Relaxed structures from a DFT study of the reaction O-H* + Si2Cl6 → O-SiCl3* + SiHCl3 (first ligand exchange; SiCl3 = trichlorosilyl) on α-cristobalite SiO2(101) with 4.9 single silanols per nm²

They can include metastable forms, forms that only their symmetry keeps from distorting, and reference structures, such as a clean host or a free molecule. Many lattices were held, and may come from another functional. Learned potentials proposed many of the starting structures, and made any amorphous part.

A slab (6 Cl, 16 H, 64 O and 34 Si atoms), relaxed in r2SCAN+rVV10 with the first 40 atoms held:
120
Lattice="12.8567 0 0 -2.0524 12.6918 0 0 0 25" pbc="T T F"
H 7.08 2.814 6
H 3.353 5.987 6
H -0.375 9.16 6
H 8.755 12.333 6
H 1.73 0.184 6.474
H 10.859 3.357 6.474
H 7.132 6.53 6.474
H 3.405 9.703 6.474
O 5.86 1.102 7.332
O 2.133 4.275 7.332
O 11.262 7.448 7.332
O 7.535 10.621 7.332
Si 6.589 2.542 7.355
Si 2.862 5.715 7.355
Si -0.866 8.888 7.355
Si 8.264 12.061 7.355
Si 2.254 0.295 7.843
O 9.267 0.518 7.774
Si 11.383 3.467 7.843
O 5.539 3.691 7.774
Si 7.656 6.64 7.843
O 1.812 6.864 7.774
Si 3.929 9.813 7.843
O 10.941 10.037 7.774
O 0 2.816 7.898
O 9.129 5.989 7.898
O 5.402 9.162 7.898
O 1.675 12.335 7.898
Si 5.232 0.017 8.345
O 2.383 1.84 8.29
Si 1.505 3.19 8.345
O 11.512 5.013 8.29
Si 10.634 6.363 8.345
O 7.785 8.186 8.29
Si 6.907 9.536 8.345
O 4.058 11.358 8.29
O 7.806 2.577 8.414
O 4.078 5.75 8.414
O 0.351 8.923 8.414
O 9.481 12.096 8.414
Si 1.645 8.063 8.849
Si 10.778 11.237 8.849
Si 9.109 1.721 8.85
O 10.411 2.675 8.867
Si 5.378 4.895 8.86
O 6.684 5.846 8.865
O 2.953 9.016 8.869
O -0.772 12.189 8.867
O 5.239 0.64 9.835
O 1.552 3.826 9.825
O 10.672 6.995 9.825
O 6.933 10.172 9.834
O 1.401 7.471 10.331
O 10.543 10.649 10.331
O 8.93 1.146 10.352
O 5.193 4.364 10.378
O 0.206 2.062 11.214
O 9.319 5.23 11.218
O 5.556 8.395 11.163
O 1.784 11.604 11.237
Si 4.61 0.331 11.288
Si 0.927 3.512 11.275
Si 10.047 6.679 11.273
Si 6.336 9.811 11.287
O -0.137 4.668 11.646
O 8.987 7.833 11.649
O 3.619 1.522 11.718
O 5.265 10.945 11.741
Si 1.939 7.615 11.849
Si 11.089 10.784 11.848
Si 9.472 1.303 11.872
Si 5.694 4.513 11.915
O 3.422 6.988 11.951
O -0.302 10.116 11.961
O 10.955 0.713 12.059
O 7.182 3.92 12.089
O 9.521 2.843 12.341
Si 4.93 7.432 12.308
O 2.068 9.167 12.283
Si 1.214 10.54 12.323
O -1.603 12.334 12.274
O 5.83 0.299 12.356
Si 12.507 1.042 12.353
O 2.095 3.55 12.39
Si 8.73 4.251 12.376
O 5.771 6.058 12.41
O 11.224 6.712 12.378
O 7.494 9.819 12.405
Si 5.109 12.201 12.731
O 8.473 0.415 12.795
Si 3.4 2.696 12.819
Si -0.343 5.822 12.767
O 0.951 6.793 12.832
Si 8.822 8.971 12.798
O 10.07 9.999 12.819
O 4.691 3.668 12.855
O 5.028 8.346 13.657
O 1.379 11.292 13.748
O -0.153 1.738 13.812
O 8.912 4.988 13.818
H 0.731 1.664 14.201
H 9.801 4.96 14.201
O -0.711 5.144 14.199
H 4.918 10.462 14.191
O 3.016 2.097 14.273
H 8.598 7.331 14.287
O 8.653 8.294 14.254
O 4.87 11.443 14.263
H -0.332 4.279 14.394
H 5.145 7.95 14.531
H 1.339 10.783 14.565
H 3.636 1.532 14.754
Cl 6.582 1.363 15.084
Cl 2.455 8.879 15.802
Si 4.326 12.133 15.977
Cl 2.334 12.581 16.596
Cl 5.639 8.713 16.676
Si 3.955 9.917 16.786
Cl 5.896 12.373 17.308
Cl 3.444 9.994 18.752

A slab (6 Cl, 16 H, 64 O and 34 Si atoms), relaxed in r2SCAN+rVV10 with the first 40 atoms held:
120
Lattice="12.8567 0 0 -2.0524 12.6918 0 0 0 25" pbc="T T F"
H 7.08 2.814 6
H 3.353 5.987 6
H -0.375 9.16 6
H 8.755 12.333 6
H 1.73 0.184 6.474
H 10.859 3.357 6.474
H 7.132 6.53 6.474
H 3.405 9.703 6.474
O 5.86 1.102 7.332
O 2.133 4.275 7.332
O 11.262 7.448 7.332
O 7.535 10.621 7.332
Si 6.589 2.542 7.355
Si 2.862 5.715 7.355
Si -0.866 8.888 7.355
Si 8.264 12.061 7.355
Si 2.254 0.295 7.843
O 9.267 0.518 7.774
Si 11.383 3.467 7.843
O 5.539 3.691 7.774
Si 7.656 6.64 7.843
O 1.812 6.864 7.774
Si 3.929 9.813 7.843
O 10.941 10.037 7.774
O 0 2.816 7.898
O 9.129 5.989 7.898
O 5.402 9.162 7.898
O 1.675 12.335 7.898
Si 5.232 0.017 8.345
O 2.383 1.84 8.29
Si 1.505 3.19 8.345
O 11.512 5.013 8.29
Si 10.634 6.363 8.345
O 7.785 8.186 8.29
Si 6.907 9.536 8.345
O 4.058 11.358 8.29
O 7.806 2.577 8.414
O 4.078 5.75 8.414
O 0.351 8.923 8.414
O 9.481 12.096 8.414
Si 9.11 1.723 8.846
Si 10.779 11.238 8.848
O 10.41 2.679 8.865
Si 5.377 4.891 8.854
O 6.68 5.848 8.867
Si 1.646 8.064 8.851
O 2.953 9.017 8.869
O -0.772 12.19 8.867
O 5.263 0.644 9.831
O 1.558 3.838 9.82
O 10.675 7.005 9.821
O 6.886 10.147 9.851
O 8.947 1.147 10.345
O 5.189 4.301 10.348
O 1.412 7.483 10.339
O 10.551 10.662 10.336
O 0.197 2.084 11.202
O 9.245 5.301 11.206
Si 4.641 0.355 11.287
Si 0.92 3.532 11.264
Si 10.027 6.721 11.266
O 5.513 8.47 11.326
Si 6.318 9.876 11.343
O 1.848 11.609 11.263
O -0.144 4.688 11.625
O 9.004 7.907 11.633
O 3.591 1.524 11.657
Si -1.743 10.816 11.846
O 5.296 11.055 11.79
Si 9.488 1.356 11.857
Si 5.699 4.461 11.877
Si 1.945 7.614 11.861
O -0.272 10.158 11.943
O 3.419 6.968 11.973
O 10.956 0.73 12.072
O 7.184 3.857 12.068
Si 12.508 1.067 12.348
O 9.595 2.915 12.261
Si 8.717 4.269 12.344
O 5.796 6.014 12.31
O 2.077 9.164 12.313
Si 1.246 10.549 12.332
O -1.584 12.37 12.267
O 5.832 0.414 12.381
O 2.087 3.568 12.385
O 11.198 6.712 12.381
Si 4.932 7.379 12.37
O 7.524 9.893 12.413
O 8.453 0.574 12.814
Si 3.384 2.683 12.772
O 4.682 3.645 12.837
Si -0.36 5.83 12.756
O 0.93 6.805 12.829
Si 8.841 9.031 12.796
O 10.106 10.041 12.835
Si 5.115 12.298 12.796
O -0.144 1.774 13.803
O 8.871 4.974 13.808
O 5.046 8.038 13.848
O 1.372 11.291 13.775
H 0.756 1.728 14.162
O 3.01 2.017 14.211
H 9.766 4.978 14.178
O -0.712 5.127 14.182
O 8.696 8.334 14.246
H -0.39 4.227 14.316
H 8.567 7.378 14.259
O 4.9 11.802 14.338
H 3.461 1.202 14.462
H 5.179 7.433 14.586
H 1.474 10.736 14.557
Cl 6.978 1.871 15.533
Si 4.748 12.557 15.747
Cl 1.633 8.536 15.798
H 4.367 9.416 16.124
Cl 2.897 12.193 16.527
Cl 4.166 6.6 16.668
Si 3.426 8.503 16.768
Cl 6.128 11.861 17.043
Cl 3.157 8.994 18.711

A slab (6 Cl, 16 H, 64 O and 34 Si atoms), relaxed in r2SCAN+rVV10 with the first 40 atoms held:
120
Lattice="12.8567 0 0 -2.0524 12.6918 0 0 0 25" pbc="T T F"
H 7.08 2.814 6
H 3.353 5.987 6
H -0.375 9.16 6
H 8.755 12.333 6
H 1.73 0.184 6.474
H 10.859 3.357 6.474
H 7.132 6.53 6.474
H 3.405 9.703 6.474
O 5.86 1.102 7.332
O 2.133 4.275 7.332
O 11.262 7.448 7.332
O 7.535 10.621 7.332
Si 6.589 2.542 7.355
Si 2.862 5.715 7.355
Si -0.866 8.888 7.355
Si 8.264 12.061 7.355
Si 2.254 0.295 7.843
O 9.267 0.518 7.774
Si 11.383 3.467 7.843
O 5.539 3.691 7.774
Si 7.656 6.64 7.843
O 1.812 6.864 7.774
Si 3.929 9.813 7.843
O 10.941 10.037 7.774
O 0 2.816 7.898
O 9.129 5.989 7.898
O 5.402 9.162 7.898
O 1.675 12.335 7.898
Si 5.232 0.017 8.345
O 2.383 1.84 8.29
Si 1.505 3.19 8.345
O 11.512 5.013 8.29
Si 10.634 6.363 8.345
O 7.785 8.186 8.29
Si 6.907 9.536 8.345
O 4.058 11.358 8.29
O 7.806 2.577 8.414
O 4.078 5.75 8.414
O 0.351 8.923 8.414
O 9.481 12.096 8.414
Si 9.106 1.72 8.855
O 10.409 2.675 8.866
Si 5.379 4.893 8.853
O 6.681 5.848 8.865
Si 1.651 8.063 8.853
O 2.952 9.022 8.866
Si 10.779 11.239 8.854
O -0.772 12.192 8.867
O 5.232 0.652 9.832
O 1.525 3.838 9.819
O 10.658 7.006 9.823
O 6.931 10.18 9.822
O 1.465 7.463 10.342
O 8.912 1.154 10.357
O 5.19 4.323 10.354
O 10.569 10.675 10.354
O 0.075 2.155 11.218
O 9.195 5.34 11.23
O 5.443 8.528 11.222
Si 4.568 0.426 11.283
Si 0.841 3.585 11.252
Si 9.98 6.759 11.26
Si 6.243 9.938 11.256
O 1.724 11.703 11.278
O 3.565 1.643 11.632
O -0.196 4.779 11.579
O 8.958 7.967 11.586
O 5.232 11.154 11.58
Si 9.379 1.362 11.896
Si 5.66 4.548 11.889
Si 1.924 7.68 11.881
Si 11.037 10.876 11.893
O 10.854 0.761 12.142
O -0.35 10.255 12.119
O 7.128 3.935 12.15
O 3.401 7.092 12.155
O 2.024 9.252 12.225
O 9.494 2.927 12.282
O 5.786 6.117 12.254
O -1.694 12.438 12.286
O 5.736 0.44 12.405
Si 12.402 1.138 12.374
O 1.997 3.627 12.381
Si 8.675 4.314 12.381
O 11.136 6.78 12.394
Si 4.945 7.49 12.372
O 7.394 9.944 12.393
Si 1.194 10.626 12.374
Si -0.406 5.897 12.738
Si 8.719 9.081 12.741
Si 5.006 12.261 12.745
O 8.328 0.569 12.837
Si 3.325 2.785 12.761
O 4.601 3.777 12.838
O 0.877 6.878 12.82
O 9.983 10.086 12.835
O -0.224 1.863 13.818
O 8.91 5.022 13.833
O 5.19 8.188 13.827
O 1.402 11.242 13.869
O -0.754 5.16 14.149
H 0.676 1.808 14.173
O 2.942 2.133 14.199
H 9.816 4.976 14.174
H 6.101 8.148 14.156
O 8.374 8.342 14.152
H 2.325 11.316 14.159
O 4.665 11.521 14.154
H -0.418 4.263 14.272
H 8.72 7.45 14.283
H 4.99 10.622 14.283
H 3.492 1.45 14.599
Cl -0.747 8.749 15.141
Cl 2.55 8.782 15.707
Cl -1.041 12.368 15.931
Si 0.718 9.264 16.45
Cl 2.239 12.609 16.565
Si 0.52 11.56 16.952
Cl 0.444 8.213 18.171
Cl 0.15 11.763 18.943

A slab (6 Cl, 16 H, 64 O and 34 Si atoms), relaxed in r2SCAN+rVV10 with the first 40 atoms held:
120
Lattice="12.8567 0 0 -2.0524 12.6918 0 0 0 25" pbc="T T F"
H 7.08 2.814 6
H 3.353 5.987 6
H -0.375 9.16 6
H 8.755 12.333 6
H 1.73 0.184 6.474
H 10.859 3.357 6.474
H 7.132 6.53 6.474
H 3.405 9.703 6.474
O 5.86 1.102 7.332
O 2.133 4.275 7.332
O 11.262 7.448 7.332
O 7.535 10.621 7.332
Si 6.589 2.542 7.355
Si 2.862 5.715 7.355
Si -0.866 8.888 7.355
Si 8.264 12.061 7.355
Si 2.254 0.295 7.843
O 9.267 0.518 7.774
Si 11.383 3.467 7.843
O 5.539 3.691 7.774
Si 7.656 6.64 7.843
O 1.812 6.864 7.774
Si 3.929 9.813 7.843
O 10.941 10.037 7.774
O 0 2.816 7.898
O 9.129 5.989 7.898
O 5.402 9.162 7.898
O 1.675 12.335 7.898
Si 5.232 0.017 8.345
O 2.383 1.84 8.29
Si 1.505 3.19 8.345
O 11.512 5.013 8.29
Si 10.634 6.363 8.345
O 7.785 8.186 8.29
Si 6.907 9.536 8.345
O 4.058 11.358 8.29
O 7.806 2.577 8.414
O 4.078 5.75 8.414
O 0.351 8.923 8.414
O 9.481 12.096 8.414
Si 9.106 1.72 8.854
O 10.408 2.676 8.866
Si 5.378 4.892 8.854
O 6.681 5.848 8.866
Si 1.651 8.064 8.853
O 2.952 9.022 8.866
Si 10.781 11.238 8.853
O -0.773 12.194 8.866
O 5.239 0.658 9.826
O 1.528 3.839 9.819
O 10.649 7.003 9.825
O 6.924 10.176 9.825
O 1.459 7.479 10.348
O 8.914 1.149 10.354
O 5.185 4.32 10.354
O 10.585 10.666 10.352
O 0.048 2.176 11.212
Si 0.833 3.594 11.248
O 9.166 5.359 11.239
O 5.44 8.527 11.237
Si 4.562 0.423 11.268
Si 9.965 6.77 11.264
Si 6.236 9.941 11.261
O 1.728 11.694 11.253
O 3.545 1.632 11.603
O -0.194 4.798 11.568
O 8.959 7.989 11.592
O 5.224 11.158 11.582
Si 9.373 1.369 11.894
Si 5.642 4.538 11.894
Si 1.915 7.692 11.889
Si 11.042 10.891 11.892
O 10.845 0.768 12.158
O 7.112 3.93 12.159
O 3.388 7.096 12.157
O -0.346 10.28 12.153
O 9.487 2.937 12.263
O 5.763 6.106 12.263
O 2.021 9.26 12.252
O -1.692 12.46 12.251
O 5.724 0.448 12.395
Si 12.395 1.15 12.368
O 1.985 3.619 12.384
Si 8.659 4.318 12.384
O 11.123 6.783 12.396
Si 4.934 7.486 12.381
O 7.388 9.958 12.397
Si 1.204 10.645 12.38
Si 3.307 2.759 12.747
Si -0.415 5.905 12.733
Si 8.718 9.105 12.746
Si 4.995 12.273 12.739
O 8.316 0.581 12.832
O 4.58 3.754 12.834
O 0.861 6.895 12.825
O 9.979 10.116 12.833
O -0.212 1.861 13.817
O 8.899 5.006 13.842
O 5.172 8.176 13.84
O 1.449 11.307 13.853
H 0.703 1.832 14.139
O -0.761 5.165 14.142
H 2.381 11.354 14.123
O 2.928 2.062 14.169
H 9.808 4.961 14.177
H 6.082 8.141 14.173
O 8.373 8.38 14.163
O 4.641 11.548 14.151
H -0.412 4.274 14.276
H 8.775 7.521 14.339
H 4.982 10.66 14.313
H 3.364 1.242 14.43
Cl -0.632 8.713 15.182
Cl -1.37 11.934 15.647
Cl 2.934 9.361 16.134
Si -0.544 10.274 16.477
Cl 2.268 12.572 16.737
Si 1.694 10.647 17.112
Cl 11.238 9.795 18.137
Cl 1.881 10.325 19.11

A slab (6 Cl, 16 H, 64 O and 34 Si atoms), relaxed in r2SCAN+rVV10 with the first 40 atoms held:
120
Lattice="12.8567 0 0 -2.0524 12.6918 0 0 0 25" pbc="T T F"
H 7.08 2.814 6
H 3.353 5.987 6
H -0.375 9.16 6
H 8.755 12.333 6
H 1.73 0.184 6.474
H 10.859 3.357 6.474
H 7.132 6.53 6.474
H 3.405 9.703 6.474
O 5.86 1.102 7.332
O 2.133 4.275 7.332
O 11.262 7.448 7.332
O 7.535 10.621 7.332
Si 6.589 2.542 7.355
Si 2.862 5.715 7.355
Si -0.866 8.888 7.355
Si 8.264 12.061 7.355
Si 2.254 0.295 7.843
O 9.267 0.518 7.774
Si 11.383 3.467 7.843
O 5.539 3.691 7.774
Si 7.656 6.64 7.843
O 1.812 6.864 7.774
Si 3.929 9.813 7.843
O 10.941 10.037 7.774
O 0 2.816 7.898
O 9.129 5.989 7.898
O 5.402 9.162 7.898
O 1.675 12.335 7.898
Si 5.232 0.017 8.345
O 2.383 1.84 8.29
Si 1.505 3.19 8.345
O 11.512 5.013 8.29
Si 10.634 6.363 8.345
O 7.785 8.186 8.29
Si 6.907 9.536 8.345
O 4.058 11.358 8.29
O 7.806 2.577 8.414
O 4.078 5.75 8.414
O 0.351 8.923 8.414
O 9.481 12.096 8.414
Si 9.101 1.719 8.849
O 10.41 2.668 8.868
Si 5.381 4.894 8.851
O 6.682 5.851 8.864
Si 1.652 8.064 8.852
O 2.952 9.022 8.866
Si 10.78 11.239 8.855
O -0.773 12.193 8.867
O 5.231 0.657 9.828
O 1.532 3.8 9.84
O 10.668 7.006 9.823
O 6.943 10.186 9.819
O 8.853 1.145 10.338
O 1.468 7.465 10.342
O 5.211 4.326 10.352
O 10.578 10.681 10.359
O 9.26 5.297 11.227
O 5.463 8.519 11.199
Si 4.578 0.433 11.286
O 0.083 2.156 11.298
Si 0.886 3.567 11.298
Si 10.007 6.734 11.264
Si 6.259 9.929 11.25
O 1.729 11.712 11.278
O 3.579 1.649 11.644
O -0.135 4.78 11.614
O 8.963 7.919 11.604
O 5.241 11.133 11.585
Si 9.363 1.318 11.863
Si 5.698 4.556 11.88
Si 1.949 7.691 11.874
Si 11.047 10.859 11.9
O 10.83 0.661 12.01
O 7.166 3.934 12.132
O 3.424 7.09 12.131
O -0.334 10.254 12.12
O 5.828 6.126 12.244
O 2.053 9.264 12.21
O 9.52 2.873 12.275
O -1.716 12.416 12.337
O 5.759 0.431 12.39
Si 12.343 1.097 12.361
O 2.033 3.583 12.434
Si 8.72 4.274 12.374
O 11.167 6.772 12.393
Si 4.968 7.486 12.354
O 7.414 9.922 12.384
Si 1.211 10.631 12.373
Si 8.729 9.05 12.742
Si 5.009 12.239 12.748
O 8.341 0.537 12.844
Si 3.397 2.777 12.805
O 4.637 3.811 12.832
Si -0.365 5.912 12.752
O 0.907 6.906 12.831
O 10 10.046 12.832
O 12.467 1.849 13.808
O 8.963 4.97 13.829
O 5.195 8.198 13.807
O 1.409 11.239 13.872
H 2.323 11.415 14.144
H 9.875 4.945 14.154
O -0.714 5.2 14.176
H 6.099 8.149 14.154
O 8.378 8.334 14.163
O 4.668 11.497 14.155
O 3.322 2.14 14.284
H 8.732 7.449 14.314
H 4.935 10.574 14.252
H -0.264 4.368 14.365
H 2.711 1.416 14.459
H 12.149 1.379 14.584
Cl -0.806 8.782 15.151
Cl 2.499 8.698 15.66
Cl -0.805 12.489 15.845
Si 0.699 9.231 16.438
Cl 2.412 12.425 16.709
Si 0.613 11.524 16.972
Cl 0.423 8.173 18.156
Cl 0.059 11.732 18.918

A slab (6 Cl, 16 H, 64 O and 34 Si atoms), relaxed in r2SCAN+rVV10 with the first 40 atoms held:
120
Lattice="12.8567 0 0 -2.0524 12.6918 0 0 0 25" pbc="T T F"
H 7.08 2.814 6
H 3.353 5.987 6
H -0.375 9.16 6
H 8.755 12.333 6
H 1.73 0.184 6.474
H 10.859 3.357 6.474
H 7.132 6.53 6.474
H 3.405 9.703 6.474
O 5.86 1.102 7.332
O 2.133 4.275 7.332
O 11.262 7.448 7.332
O 7.535 10.621 7.332
Si 6.589 2.542 7.355
Si 2.862 5.715 7.355
Si -0.866 8.888 7.355
Si 8.264 12.061 7.355
Si 2.254 0.294 7.843
O 9.266 0.518 7.774
Si 11.383 3.467 7.843
O 5.539 3.691 7.774
Si 7.656 6.64 7.843
O 1.812 6.864 7.774
Si 3.929 9.813 7.843
O 10.942 10.037 7.774
O 0 2.816 7.898
O 9.129 5.989 7.898
O 5.402 9.162 7.898
O 1.675 12.335 7.898
Si 5.232 0.017 8.345
O 2.383 1.84 8.29
Si 1.505 3.19 8.345
O 11.512 5.013 8.29
Si 10.634 6.363 8.345
O 7.785 8.186 8.29
Si 6.907 9.536 8.345
O 4.058 11.358 8.29
O 7.806 2.577 8.414
O 4.078 5.75 8.414
O 0.351 8.923 8.414
O 9.48 12.096 8.414
Si 9.106 1.719 8.854
O 10.408 2.675 8.866
Si 5.379 4.893 8.853
O 6.681 5.849 8.865
Si 1.651 8.063 8.853
O 2.952 9.023 8.866
Si 10.779 11.239 8.853
O -0.773 12.193 8.867
O 5.232 0.656 9.829
O 1.523 3.84 9.819
O 10.653 7.008 9.823
O 6.928 10.182 9.822
O 1.468 7.464 10.342
O 8.916 1.145 10.353
O 5.194 4.317 10.352
O 10.574 10.669 10.352
O 0.06 2.175 11.226
O 9.184 5.359 11.242
O 5.44 8.543 11.234
Si 4.566 0.439 11.28
Si 0.837 3.598 11.254
Si 9.974 6.774 11.263
Si 6.24 9.952 11.258
O 1.723 11.716 11.279
O 3.563 1.657 11.623
O -0.192 4.8 11.579
O 8.961 7.989 11.589
O 5.234 11.172 11.582
Si 9.385 1.366 11.89
Si 5.664 4.549 11.886
Si 1.929 7.689 11.88
Si 11.045 10.884 11.888
O 10.856 0.758 12.147
O -0.344 10.261 12.123
O 7.129 3.934 12.156
O 5.79 6.121 12.236
O 3.404 7.097 12.158
O 2.033 9.263 12.214
O 9.504 2.934 12.254
O -1.682 12.449 12.262
O 5.735 0.459 12.401
Si 12.404 1.141 12.374
O 1.993 3.635 12.384
Si 8.678 4.314 12.384
O 11.134 6.797 12.395
Si 4.95 7.491 12.374
O 7.394 9.964 12.394
Si 1.2 10.634 12.373
Si -0.407 5.918 12.737
Si 8.721 9.104 12.742
Si 5.004 12.282 12.743
O 8.329 0.585 12.838
Si 3.324 2.795 12.758
O 4.598 3.787 12.836
O 0.878 6.897 12.821
O 9.988 10.106 12.836
O -0.216 1.842 13.827
O 8.92 4.993 13.845
O 5.2 8.167 13.837
O 1.416 11.244 13.87
H 0.689 1.792 14.172
O 2.945 2.136 14.194
H 9.832 4.954 14.173
O -0.763 5.189 14.15
H 6.114 8.13 14.158
O 8.367 8.38 14.158
H 2.342 11.319 14.153
O 4.648 11.552 14.153
H -0.368 4.325 14.32
H 8.783 7.531 14.349
H 5.031 10.685 14.33
H 3.501 1.457 14.592
Cl -0.716 8.754 15.151
Cl 2.583 8.792 15.709
Cl -1.013 12.372 15.96
Si 0.752 9.266 16.458
Cl 2.267 12.61 16.576
Si 0.551 11.559 16.971
Cl 0.487 8.205 18.174
Cl 0.191 11.752 18.965

A slab (3 Cl, 15 H, 64 O and 33 Si atoms), relaxed in r2SCAN+rVV10 with the first 40 atoms held:
115
Lattice="12.8567 0 0 -2.0524 12.6918 0 0 0 25" pbc="T T F"
H 7.08 2.814 6
H 3.353 5.987 6
H -0.375 9.16 6
H 8.755 12.333 6
H 1.73 0.184 6.474
H 10.859 3.357 6.474
H 7.132 6.53 6.474
H 3.405 9.703 6.474
O 5.86 1.102 7.332
O 2.133 4.275 7.332
O 11.262 7.448 7.332
O 7.535 10.621 7.332
Si 6.589 2.542 7.355
Si 2.862 5.715 7.355
Si -0.866 8.888 7.355
Si 8.264 12.061 7.355
Si 2.254 0.295 7.843
O 9.267 0.518 7.774
Si 11.383 3.467 7.843
O 5.539 3.691 7.774
Si 7.656 6.64 7.843
O 1.812 6.864 7.774
Si 3.929 9.813 7.843
O 10.941 10.037 7.774
O 0 2.816 7.898
O 9.129 5.989 7.898
O 5.402 9.162 7.898
O 1.675 12.335 7.898
Si 5.232 0.017 8.345
O 2.383 1.84 8.29
Si 1.505 3.19 8.345
O 11.512 5.013 8.29
Si 10.634 6.363 8.345
O 7.785 8.186 8.29
Si 6.907 9.536 8.345
O 4.058 11.358 8.29
O 7.806 2.577 8.414
O 4.078 5.75 8.414
O 0.351 8.923 8.414
O 9.481 12.096 8.414
Si 10.776 11.238 8.85
Si 9.108 1.72 8.854
O 10.409 2.676 8.864
Si 5.379 4.893 8.853
O 6.681 5.849 8.865
Si 1.651 8.064 8.852
O 2.952 9.022 8.867
O -0.772 12.187 8.868
O 5.244 0.636 9.84
O 1.528 3.832 9.822
O 10.669 7.013 9.819
O 6.932 10.181 9.821
O 1.46 7.48 10.348
O 10.533 10.664 10.34
O 8.929 1.15 10.354
O 5.192 4.326 10.356
O 0.115 2.131 11.239
O 9.22 5.327 11.21
O 5.461 8.517 11.219
Si 4.606 0.411 11.306
Si 0.865 3.568 11.264
Si 9.993 6.75 11.254
Si 6.257 9.93 11.26
O 1.728 11.702 11.283
O -0.171 4.761 11.601
O 8.962 7.944 11.589
O 5.244 11.139 11.597
O 3.606 1.63 11.656
Si 9.408 1.359 11.89
Si 5.681 4.547 11.886
Si 1.93 7.678 11.885
Si 11.031 10.839 11.869
O -0.354 10.189 12.022
O 10.882 0.748 12.132
O 7.152 3.933 12.128
O 3.408 7.087 12.133
O 9.53 2.926 12.271
O 5.798 6.114 12.262
O 2.03 9.249 12.262
Si 1.169 10.606 12.325
O -1.668 12.394 12.277
O 5.766 0.394 12.43
Si 12.434 1.101 12.38
O 2.032 3.615 12.381
Si 8.7 4.305 12.365
O 11.151 6.769 12.384
Si 4.952 7.485 12.368
O 7.417 9.932 12.386
Si -0.394 5.891 12.743
Si 8.727 9.056 12.746
O 8.352 0.584 12.829
Si 3.36 2.781 12.774
O 4.634 3.773 12.846
O 0.883 6.883 12.829
O 10.003 10.05 12.836
Si 5.056 12.241 12.778
O -0.187 1.791 13.838
O 8.925 5.022 13.814
O 5.163 8.191 13.823
O 1.32 11.269 13.805
H 0.716 1.747 14.185
O 2.973 2.145 14.218
H 9.826 4.966 14.168
O -0.753 5.178 14.163
H 6.068 8.18 14.167
O 8.377 8.319 14.155
H 4.877 10.554 14.242
O 4.884 11.519 14.214
H -0.372 4.309 14.335
H 8.701 7.416 14.274
H 3.594 1.574 14.687
Si 1.364 10.983 15.381
Cl 2.442 9.326 15.787
Cl -0.523 10.767 16.073
Cl 2.223 12.588 16.287

A slab (3 Cl, 15 H, 64 O and 33 Si atoms), relaxed in r2SCAN+rVV10 with the first 40 atoms held:
115
Lattice="12.8567 0 0 -2.0524 12.6918 0 0 0 25" pbc="T T F"
H 7.08 2.814 6
H 3.353 5.987 6
H -0.375 9.16 6
H 8.755 12.333 6
H 1.73 0.184 6.474
H 10.859 3.357 6.474
H 7.132 6.53 6.474
H 3.405 9.703 6.474
O 5.86 1.102 7.332
O 2.133 4.275 7.332
O 11.262 7.448 7.332
O 7.535 10.621 7.332
Si 6.589 2.542 7.355
Si 2.862 5.715 7.355
Si -0.866 8.888 7.355
Si 8.264 12.061 7.355
Si 2.254 0.295 7.843
O 9.267 0.518 7.774
Si 11.383 3.467 7.843
O 5.539 3.691 7.774
Si 7.656 6.64 7.843
O 1.812 6.864 7.774
Si 3.929 9.813 7.843
O 10.941 10.037 7.774
O 0 2.816 7.898
O 9.129 5.989 7.898
O 5.402 9.162 7.898
O 1.675 12.335 7.898
Si 5.232 0.017 8.345
O 2.383 1.84 8.29
Si 1.505 3.19 8.345
O 11.512 5.013 8.29
Si 10.634 6.363 8.345
O 7.785 8.186 8.29
Si 6.907 9.536 8.345
O 4.058 11.358 8.29
O 7.806 2.577 8.414
O 4.078 5.75 8.414
O 0.351 8.923 8.414
O 9.481 12.096 8.414
Si 9.108 1.722 8.85
O 10.41 2.677 8.865
Si 5.378 4.891 8.854
O 6.68 5.848 8.865
Si 1.65 8.066 8.856
O 2.955 9.02 8.867
Si 10.777 11.238 8.851
O -0.772 12.189 8.867
O 5.257 0.642 9.832
O 1.535 3.836 9.822
O 10.669 7.013 9.818
O 6.914 10.158 9.835
O 5.187 4.305 10.348
O 10.543 10.668 10.343
O 8.932 1.157 10.354
O 1.447 7.511 10.361
O 0.11 2.144 11.229
O 9.176 5.358 11.202
Si 9.979 6.765 11.248
Si 4.587 0.4 11.275
Si 0.868 3.577 11.263
O 5.453 8.532 11.304
Si 6.261 9.935 11.292
O 1.742 11.679 11.264
O 3.57 1.612 11.598
O -0.168 4.77 11.595
O 8.967 7.978 11.575
O 5.269 11.172 11.614
Si 9.423 1.397 11.879
Si 5.661 4.522 11.884
Si 1.917 7.691 11.903
Si 11.049 10.852 11.87
O -0.336 10.214 12.033
O 10.885 0.771 12.14
O 7.138 3.918 12.131
O 3.386 7.071 12.123
O 9.54 2.963 12.248
O 5.771 6.089 12.249
O 2.026 9.25 12.332
O -1.663 12.413 12.267
O 5.751 0.428 12.401
Si 12.44 1.117 12.376
O 2.027 3.608 12.392
Si 8.679 4.326 12.356
O 11.131 6.76 12.384
Si 4.926 7.458 12.408
O 7.43 9.951 12.41
Si 1.186 10.628 12.369
Si 3.343 2.735 12.747
Si -0.408 5.893 12.741
Si 5.057 12.314 12.734
O 8.358 0.637 12.831
O 4.617 3.727 12.835
O 0.862 6.89 12.836
Si 8.746 9.073 12.753
O 10.016 10.074 12.841
O -0.178 1.812 13.832
O 8.906 5.036 13.808
O 1.336 11.379 13.808
O 5.078 8.071 13.9
H 0.732 1.776 14.165
O 2.991 1.999 14.158
H 9.809 4.985 14.156
O -0.768 5.166 14.154
H 8.701 7.385 14.224
H 5.97 8.209 14.244
O 8.441 8.313 14.156
O 4.857 11.591 14.167
H 3.349 1.112 14.29
H -0.402 4.286 14.309
H 1.746 10.895 14.536
Si 4.938 11.342 15.736
Cl 6.592 10.285 16.2
Cl 3.294 10.278 16.305
Cl 6.996 0.413 16.728
